Relaxed surfaces of PrB2C2 (P4/mbm)

Miller indices refer to the conventional cell with roughly a = 5.4 Å, c = 3.8 Å. A slab's termination, or an adsorbate's site, needn't be the most stable one. Unless it was free, the lattice is the bulk crystal's, which may come from another functional.

A (001) slab (12 B, 12 C and 6 Pr atoms), relaxed in r2SCAN:
30
Lattice="5.39 0 0 0 5.39 0 0 0 27.254" pbc="T T F"
Pr 2.695 2.695 8.046
B 3.45 0.733 9.709
C 1.842 0.88 9.731
C 4.51 1.842 9.731
B 0.733 1.94 9.709
C 0.88 3.548 9.731
B 4.657 3.45 9.709
C 3.548 4.51 9.731
B 1.94 4.657 9.709
Pr 0 0 11.633
Pr 2.695 2.695 11.694
B 3.439 0.744 13.627
C 1.829 0.866 13.627
C 4.524 1.829 13.627
B 0.744 1.951 13.627
B 4.646 3.439 13.627
C 0.866 3.561 13.627
C 3.561 4.524 13.627
B 1.951 4.646 13.627
Pr 0 0 15.56
Pr 2.695 2.695 15.621
B 3.428 0.755 17.545
C 1.815 0.853 17.523
C 4.537 1.815 17.523
B 0.755 1.962 17.545
B 4.635 3.428 17.545
C 0.853 3.575 17.523
C 3.575 4.537 17.523
B 1.962 4.635 17.545
Pr 0 0 19.208

A (001) slab (12 B, 12 C and 6 Pr atoms), relaxed in r2SCAN with the first 10 atoms held:
30
Lattice="5.39 0 0 0 5.39 0 0 0 25.305" pbc="T T F"
Pr 0 0 11.678
Pr 2.695 2.695 11.678
B 3.439 0.744 13.627
C 1.829 0.866 13.627
C 4.524 1.829 13.627
B 0.744 1.951 13.627
B 4.646 3.439 13.627
C 0.866 3.561 13.627
C 3.561 4.524 13.627
B 1.951 4.646 13.627
Pr 0 0 7.824
Pr 2.695 2.695 7.824
B 3.433 0.738 9.672
C 1.825 0.87 9.679
C 4.52 1.825 9.679
B 0.738 1.957 9.672
B 4.652 3.433 9.672
C 0.87 3.565 9.679
C 3.565 4.52 9.679
B 1.957 4.652 9.672
Pr 0 0 15.776
Pr 2.695 2.695 15.776
C 1.839 0.856 17.434
C 4.534 1.839 17.434
C 0.856 3.551 17.434
C 3.551 4.534 17.434
B 3.441 0.746 17.553
B 0.746 1.949 17.553
B 4.644 3.441 17.553
B 1.949 4.644 17.553

A (102) slab (24 B, 24 C and 12 Pr atoms), relaxed in r2SCAN with the first 23 atoms held:
60
Lattice="5.39 0 0 0 11.4631 0 0 0 26.3042" pbc="T T F"
B 3.439 7.757 11.193
C 1.829 7.871 11.151
Pr 0 1.326 11.446
C 3.561 6.243 11.74
B 1.951 6.358 11.699
B 4.646 5.222 12.109
C 0.866 5.337 12.068
Pr 2.695 10.254 12.362
B 0.744 3.823 12.615
C 4.524 3.708 12.657
B 3.439 2.688 13.026
C 1.829 2.803 12.984
Pr 0 7.72 13.279
B 1.951 1.289 13.532
C 3.561 1.174 13.573
B 4.646 0.153 13.942
C 0.866 0.268 13.901
Pr 2.695 5.185 14.195
B 0.744 10.217 14.448
C 4.524 10.103 14.489
C 1.829 9.197 14.817
B 3.439 9.082 14.858
Pr 0 2.651 15.111
Pr 0.044 0.096 7.924
B 2.14 4.649 8.104
C 3.527 4.909 8.259
B 4.664 3.9 8.421
C 0.856 4.078 8.5
Pr 2.719 8.908 8.787
C 4.559 2.375 8.985
B 0.757 2.518 8.966
B 3.437 1.372 9.283
C 1.835 1.476 9.295
Pr 5.311 6.308 9.637
C 3.583 11.304 9.845
B 1.972 11.425 9.82
C 0.885 10.403 10.22
B 4.66 10.285 10.26
Pr 2.699 3.808 10.566
C 4.522 8.786 10.83
B 0.739 8.884 10.767
C 3.568 7.573 15.428
B 1.956 7.684 15.373
B 4.659 6.552 15.814
C 0.882 6.657 15.779
Pr 2.684 0.189 16.021
C 4.511 5.031 16.316
B 0.727 5.125 16.327
C 1.842 4.122 16.639
B 3.455 3.968 16.67
Pr 0.07 9.144 16.925
C 3.541 2.45 17.131
B 1.947 2.594 17.226
C 0.842 1.564 17.464
B 4.653 1.499 17.58
Pr 2.704 6.378 17.672
C 4.543 11.372 18.035
B 0.739 0.09 18.085
C 1.878 10.524 18.284
B 3.264 10.793 18.45

A (101) slab (32 B, 32 C and 16 Pr atoms), relaxed in r2SCAN:
80
Lattice="8.5615 0 0 1.7747 8.3755 0 0 0 28.1943" pbc="T T F"
Pr 1.863 4.951 7.961
C 7.806 1.783 8.427
B 6.684 2.659 8.364
C 4.238 5.866 8.357
B 3.355 6.973 8.394
C 2.037 7.505 8.812
B 7.731 0.317 8.851
C 5.51 3.342 8.889
B 4.38 4.441 8.89
Pr 6.815 5.696 9.414
Pr 1.714 1.41 9.453
B 4.36 2.55 9.747
C 3.26 3.726 9.825
B 9.479 6.764 9.755
C 8.421 7.951 9.816
C 4.353 1.19 10.423
C 9.524 5.353 10.397
B 7.07 8.267 10.447
B 1.896 4.033 10.493
Pr 6.905 2.117 10.969
Pr 3.539 6.32 10.991
B 8.573 4.435 11.337
B 3.437 0.283 11.369
C 0.953 3.127 11.431
C 6.152 7.343 11.434
C 2.049 0.546 11.99
C 7.205 4.732 11.961
B 0.943 1.725 12.063
B 6.131 5.932 12.065
Pr 3.543 2.877 12.528
Pr 8.715 7.065 12.505
B 6.121 4.005 12.932
C 8.433 1.002 13.026
C 5.045 5.201 13.02
B 2.737 8.201 12.959
C 6.138 2.622 13.6
C 2.745 6.807 13.601
B 7.067 1.297 13.662
B 3.682 5.491 13.671
Pr 8.718 3.597 14.112
Pr 5.324 7.781 14.082
B 5.2 1.706 14.532
B 1.798 5.888 14.523
C 6.129 0.38 14.595
C 2.735 4.571 14.594
C 3.835 2 15.168
B 2.743 3.178 15.235
C 8.996 6.177 15.174
B 7.921 7.373 15.262
Pr 0.163 0.126 15.667
Pr 5.327 4.313 15.689
B 2.763 1.278 16.132
B 7.911 5.446 16.129
C 1.657 2.457 16.204
C 6.837 6.646 16.234
B 8.83 2.72 16.825
C 7.889 4.035 16.76
C 4.528 8.251 16.763
B 5.469 6.944 16.857
Pr 5.363 0.885 17.225
Pr 1.941 5.058 17.203
B 6.972 3.111 17.748
B 3.584 7.345 17.702
C 7.914 1.813 17.772
C 4.518 6.026 17.798
B 7.907 0.452 18.447
C 5.621 3.428 18.378
B 4.563 4.614 18.439
C 2.22 7.653 18.369
Pr 1.991 1.593 18.742
Pr 7.227 5.682 18.78
B 4.536 2.686 19.343
B 9.662 6.937 19.304
C 8.532 8.036 19.305
C 3.443 3.873 19.382
B 5.583 0.344 19.83
C 4.461 1.219 19.767
B 2.125 4.405 19.8
C 1.242 5.512 19.838
Pr 3.618 6.428 20.233

A (112) slab (24 B, 24 C and 12 Pr atoms), relaxed in r2SCAN:
60
Lattice="7.6226 0 0 0 8.5615 0 0 0 25.9717" pbc="T T F"
Pr 0.012 0.16 8.005
C 5.72 3.756 8.565
C 0.666 2.518 8.678
C 3.172 2.573 8.717
B 4.697 2.574 8.686
B 6.746 2.6 8.718
B 1.913 3.436 8.69
C 5.72 1.402 9.132
B 1.968 1.608 9.073
Pr 3.83 5.11 9.427
Pr 7.577 5.106 9.498
B 5.667 0.075 9.863
C 1.891 0.29 9.855
B 0.85 7.743 10.389
B 2.951 7.742 10.363
C 4.472 7.72 10.394
C 6.925 7.736 10.372
B 5.695 6.811 10.875
C 1.906 6.681 10.97
Pr 3.812 1.747 11.232
Pr 0.007 1.774 11.289
B 1.908 5.3 11.615
C 5.72 5.455 11.582
C 0.688 4.368 12.114
C 3.134 4.353 12.077
B 4.67 4.361 12.109
B 6.773 4.369 12.132
B 1.911 3.427 12.589
C 5.722 3.271 12.682
Pr 3.809 6.93 12.985
Pr 7.62 6.955 12.986
C 1.911 2.053 13.29
B 5.723 1.898 13.383
B 2.962 0.956 13.84
B 0.859 0.963 13.863
C 4.5 0.957 13.858
C 6.946 0.971 13.895
B 5.72 0.024 14.357
C 1.909 8.43 14.39
Pr 0.001 3.577 14.74
Pr 3.819 3.55 14.682
C 5.717 7.205 15.002
B 1.883 7.075 15.096
C 3.114 6.149 15.6
B 4.661 6.142 15.583
B 6.763 6.144 15.609
C 0.66 6.165 15.578
C 5.702 5.034 16.117
B 1.856 5.249 16.108
Pr 0.019 0.214 16.545
Pr 3.766 0.218 16.474
C 1.908 3.922 16.84
B 5.779 3.716 16.899
B 5.724 1.888 17.282
B 0.886 2.75 17.285
B 2.934 2.724 17.254
C 4.477 2.806 17.294
C 6.984 2.751 17.255
C 1.909 1.568 17.407
Pr 3.824 5.165 17.967
